Relaxed structures: I4/mcm Zr2Si(001) on Fm-3m ZrN(100)

1 cell of Zr2Si(001) on 4 of ZrN(100), with [010] along [011]; the film is strained by −2.1% and −2.1% in the plane and +1.7% along its normal. The learned potential PET-MAD placed the film on the substrate, for up to three pairs of terminations. DFT then relaxed up to 6 Å on each side of the interface, with the rest of the substrate held and the rest of the film rigid, and the same atoms of each slab alone.

The interface (24 N, 10 Si and 44 Zr atoms), relaxed in r2SCAN+rVV10:
78
Lattice="6.4773 0 0 0 6.4773 0 0 0 40.32" pbc="T T F"
N 0.004 0.001 7.246
N 3.243 0.001 7.246
N 0.004 3.24 7.246
N 3.243 3.24 7.246
Zr 1.621 1.62 7.449
Zr 4.859 1.62 7.449
Zr 1.621 4.858 7.449
Zr 4.859 4.858 7.449
N 1.621 1.619 9.601
N 4.86 1.619 9.601
Zr -0.001 3.237 9.634
Zr 3.238 3.237 9.634
N 1.621 4.857 9.601
N 4.86 4.857 9.601
Zr -0.001 6.476 9.634
Zr 3.238 6.476 9.634
N 0 0 11.91
N 3.239 0 11.91
Zr 1.619 1.619 11.91
Zr 4.858 1.619 11.91
N 0 3.239 11.91
N 3.239 3.239 11.91
Zr 1.619 4.858 11.91
Zr 4.858 4.858 11.91
Zr 0 0 14.201
Zr 3.239 0 14.201
N 1.619 1.619 14.201
N 4.858 1.619 14.201
Zr 0 3.239 14.201
Zr 3.239 3.239 14.201
N 1.619 4.858 14.201
N 4.858 4.858 14.201
N 0 0 16.47
N 3.239 0 16.485
Zr 1.616 1.616 16.523
Zr 4.855 1.622 16.523
N 0 3.239 16.485
N 3.239 3.239 16.47
Zr 1.622 4.855 16.523
Zr 4.861 4.861 16.523
Zr 0 0 18.731
Zr 3.239 0 18.742
Zr 0 3.238 18.743
Zr 3.239 3.238 18.731
N 1.6 1.6 18.783
N 4.839 1.638 18.783
N 1.638 4.839 18.783
N 4.877 4.877 18.783
Zr 1.466 1.465 21.036
Zr 4.704 1.772 21.036
Zr 1.773 4.705 21.036
Zr 5.011 5.012 21.036
Si 3.239 0 22.605
Si 0 3.238 22.6
Zr 5.475 1.005 23.993
Zr 2.233 2.236 23.993
Zr 4.244 4.241 23.993
Zr 1.002 5.471 23.993
Si 0 3.238 25.296
Si 3.239 6.476 25.283
Zr 1.024 1.013 26.619
Zr 4.249 2.214 26.615
Zr 2.226 4.263 26.618
Zr 5.454 5.463 26.618
Si 3.239 0 27.971
Si 6.476 3.238 27.951
Zr 5.465 1.014 29.318
Zr 2.225 2.227 29.318
Zr 4.253 4.25 29.321
Zr 1.01 5.464 29.318
Si 3.237 0.002 30.634
Si 0 3.239 30.636
Zr 1.065 1.065 31.993
Zr 4.301 2.177 31.992
Zr 2.174 4.303 31.991
Zr 5.413 5.414 31.988
Si 3.239 0.002 33.121
Si 6.476 3.242 33.121

The strained slab of I4/mcm Zr2Si(001) alone (10 Si and 20 Zr atoms), relaxed in r2SCAN+rVV10:
30
Lattice="6.4773 0 0 0 6.4773 0 0 0 25.6" pbc="T T F"
Zr 1.045 1.04 6.872
Zr 4.282 2.187 6.872
Zr 2.191 4.28 6.872
Zr 5.428 5.427 6.872
Si 6.475 3.234 8.144
Si 3.237 6.472 8.149
Zr 5.454 1.018 9.481
Zr 2.213 2.212 9.481
Zr 4.26 4.255 9.481
Zr 1.019 5.449 9.48
Si 6.475 3.233 10.847
Si 3.237 6.472 10.834
Zr 1.023 1.009 12.188
Zr 4.247 2.21 12.184
Zr 2.224 4.259 12.187
Zr 5.452 5.459 12.187
Si 6.474 3.234 13.52
Si 3.237 6.473 13.54
Zr 5.463 1.01 14.888
Zr 2.224 2.222 14.887
Zr 4.251 4.245 14.89
Zr 1.009 5.46 14.887
Si 6.476 3.234 16.205
Si 3.236 6.475 16.203
Zr 1.063 1.061 17.562
Zr 4.299 2.172 17.561
Zr 2.172 4.299 17.561
Zr 5.412 5.41 17.558
Si 6.474 3.237 18.691
Si 3.237 6.474 18.691

The interface (24 N, 10 Si and 44 Zr atoms), relaxed in r2SCAN+rVV10:
78
Lattice="6.4773 0 0 0 6.4773 0 0 0 38.4" pbc="T T F"
N 0.004 0.001 6.564
N 3.243 0.001 6.564
N 0.004 3.24 6.564
N 3.243 3.24 6.564
Zr 1.621 1.62 6.767
Zr 4.859 1.62 6.767
Zr 1.621 4.858 6.767
Zr 4.859 4.858 6.767
N 1.621 1.619 8.919
N 4.86 1.619 8.919
N 1.621 4.857 8.919
N 4.86 4.857 8.919
Zr -0.001 3.237 8.951
Zr 3.238 3.237 8.951
Zr -0.001 6.476 8.951
Zr 3.238 6.476 8.951
N 0 0 11.228
N 3.239 0 11.228
Zr 1.619 1.619 11.228
Zr 4.858 1.619 11.228
N 0 3.239 11.228
N 3.239 3.239 11.228
Zr 1.619 4.858 11.228
Zr 4.858 4.858 11.228
Zr 0 0 13.518
Zr 3.239 0 13.518
N 1.619 1.619 13.518
N 4.858 1.619 13.518
Zr 0 3.239 13.518
Zr 3.239 3.239 13.518
N 1.619 4.858 13.518
N 4.858 4.858 13.518
Zr 1.619 1.619 15.8
Zr 4.858 1.619 15.773
Zr 1.619 4.858 15.773
Zr 4.858 4.858 15.8
N 0 0 15.895
N 3.238 0 15.895
N 0 3.239 15.895
N 3.239 3.239 15.895
N 1.619 1.619 18.045
N 4.858 1.619 17.991
N 1.619 4.858 17.991
N 4.858 4.858 18.045
Zr 0.08 0.081 18.212
Zr 3.158 3.158 18.212
Zr 6.396 3.319 18.212
Zr 3.319 6.397 18.212
Si 4.858 1.619 19.917
Si 1.619 4.858 19.916
Zr 2.65 0.587 21.274
Zr 0.588 2.65 21.274
Zr 3.826 3.826 21.274
Zr 5.889 5.888 21.273
Si 4.858 1.619 22.607
Si 1.619 4.857 22.61
Zr 0.601 0.604 23.919
Zr 2.637 2.634 23.919
Zr 5.872 3.839 23.918
Zr 3.842 5.875 23.919
Si 1.618 4.857 25.245
Si 4.858 1.619 25.265
Zr 2.629 0.595 26.596
Zr 0.606 2.644 26.6
Zr 3.834 3.844 26.6
Zr 5.882 5.871 26.601
Si 4.857 1.619 27.941
Si 1.62 4.858 27.956
Zr 0.59 0.593 29.299
Zr 2.647 2.646 29.3
Zr 5.884 3.829 29.299
Zr 3.83 5.888 29.298
Si 4.857 1.619 30.6
Si 1.618 4.859 30.593
Zr 2.638 0.597 31.872
Zr 0.591 2.647 31.873
Zr 3.833 3.839 31.873
Zr 5.881 5.877 31.873

The strained slab of I4/mcm Zr2Si(001) alone (10 Si and 20 Zr atoms), relaxed in r2SCAN+rVV10:
30
Lattice="6.4773 0 0 0 6.4773 0 0 0 25.6" pbc="T T F"
Si 4.856 1.617 6.904
Si 1.617 4.856 6.905
Zr 2.668 0.565 8.051
Zr 0.565 2.669 8.051
Zr 3.803 3.804 8.05
Zr 5.907 5.907 8.051
Si 4.856 1.617 9.373
Si 1.617 4.856 9.376
Zr 0.602 0.605 10.709
Zr 2.632 2.629 10.71
Zr 5.867 3.841 10.709
Zr 3.844 5.87 10.71
Si 4.856 1.617 12.08
Si 1.616 4.855 12.059
Zr 2.627 0.593 13.411
Zr 0.604 2.642 13.414
Zr 3.832 3.842 13.414
Zr 5.88 5.869 13.415
Si 4.855 1.617 14.756
Si 1.618 4.856 14.771
Zr 0.588 0.591 16.113
Zr 2.645 2.644 16.114
Zr 5.882 3.827 16.113
Zr 3.828 5.886 16.113
Si 4.855 1.618 17.415
Si 1.616 4.857 17.407
Zr 2.636 0.595 18.687
Zr 0.589 2.645 18.687
Zr 3.83 3.837 18.688
Zr 5.879 5.875 18.687

The interface (24 N, 10 Si and 44 Zr atoms), relaxed in r2SCAN+rVV10:
78
Lattice="6.4773 0 0 0 6.4773 0 0 0 40.32" pbc="T T F"
N 0.004 0.001 6.913
N 3.243 0.001 6.913
N 0.004 3.24 6.913
N 3.243 3.24 6.913
Zr 1.621 1.62 7.116
Zr 4.859 1.62 7.116
Zr 1.621 4.858 7.116
Zr 4.859 4.858 7.116
N 1.621 1.619 9.268
N 4.86 1.619 9.268
Zr -0.001 3.237 9.301
Zr 3.238 3.237 9.301
N 1.621 4.857 9.268
N 4.86 4.857 9.268
Zr -0.001 6.476 9.301
Zr 3.238 6.476 9.301
N 0 0 11.577
N 3.239 0 11.577
Zr 1.619 1.619 11.577
Zr 4.858 1.619 11.577
N 0 3.239 11.577
N 3.239 3.239 11.577
Zr 1.619 4.858 11.577
Zr 4.858 4.858 11.577
Zr 0 0 13.867
Zr 3.239 0 13.867
N 1.619 1.619 13.867
N 4.858 1.619 13.867
Zr 0 3.239 13.867
Zr 3.239 3.239 13.867
N 1.619 4.858 13.867
N 4.858 4.858 13.867
Zr 1.618 4.856 16.131
Zr 1.618 1.619 16.155
Zr 4.858 1.617 16.154
N 3.238 3.236 16.23
N 6.475 3.237 16.233
Zr 4.857 4.855 16.155
N 0 6.476 16.231
N 3.239 6.475 16.228
N 4.858 1.614 18.343
N 1.618 4.854 18.327
N 1.622 1.623 18.444
N 4.856 4.854 18.444
Zr 3.131 0.046 18.52
Zr 0.103 3.189 18.526
Zr 3.286 3.339 18.524
Zr 6.428 6.367 18.522
Si 4.851 1.593 20.25
Zr 0.597 0.531 21.634
Zr 2.593 2.603 21.612
Zr 5.872 3.818 21.633
Zr 3.801 5.815 21.614
Si 4.833 1.574 22.914
Si 1.604 4.807 22.925
Zr 2.623 0.56 24.239
Zr 0.574 2.582 24.239
Zr 3.826 3.786 24.24
Zr 5.848 5.835 24.238
Si 4.836 1.571 25.595
Si 1.599 4.809 25.587
Zr 0.575 0.558 26.933
Zr 2.623 2.585 26.934
Zr 5.847 3.786 26.93
Zr 3.824 5.835 26.933
Si 4.838 1.571 28.258
Si 1.598 4.811 28.285
Zr 2.62 0.556 29.634
Zr 0.576 2.589 29.634
Zr 3.821 3.788 29.633
Zr 5.854 5.833 29.637
Si 1.599 4.812 30.934
Si 4.836 1.574 30.957
Zr 0.559 0.512 32.25
Zr 2.633 2.632 32.244
Zr 5.896 3.776 32.247
Zr 3.775 5.848 32.251
Si 4.834 1.577 33.427

The strained slab of I4/mcm Zr2Si(001) alone (10 Si and 20 Zr atoms), relaxed in r2SCAN+rVV10:
30
Lattice="6.4773 0 0 0 6.4773 0 0 0 26.88" pbc="T T F"
Si 4.83 1.553 6.922
Zr 0.563 0.483 8.123
Zr 2.619 2.619 8.123
Zr 5.897 3.763 8.124
Zr 3.761 5.819 8.123
Si 4.83 1.552 9.385
Si 1.591 4.79 9.418
Zr 2.617 0.536 10.729
Zr 0.566 2.567 10.729
Zr 3.814 3.764 10.729
Zr 5.845 5.816 10.729
Si 4.83 1.551 12.107
Si 1.591 4.79 12.094
Zr 0.568 0.538 13.439
Zr 2.616 2.565 13.44
Zr 5.84 3.766 13.436
Zr 3.817 5.815 13.439
Si 4.831 1.552 14.764
Si 1.591 4.791 14.791
Zr 2.613 0.536 16.14
Zr 0.569 2.569 16.14
Zr 3.814 3.768 16.139
Zr 5.847 5.813 16.143
Si 1.592 4.792 17.44
Si 4.829 1.554 17.463
Zr 0.552 0.492 18.756
Zr 2.626 2.612 18.75
Zr 5.888 3.756 18.753
Zr 3.768 5.828 18.756
Si 4.827 1.557 19.933
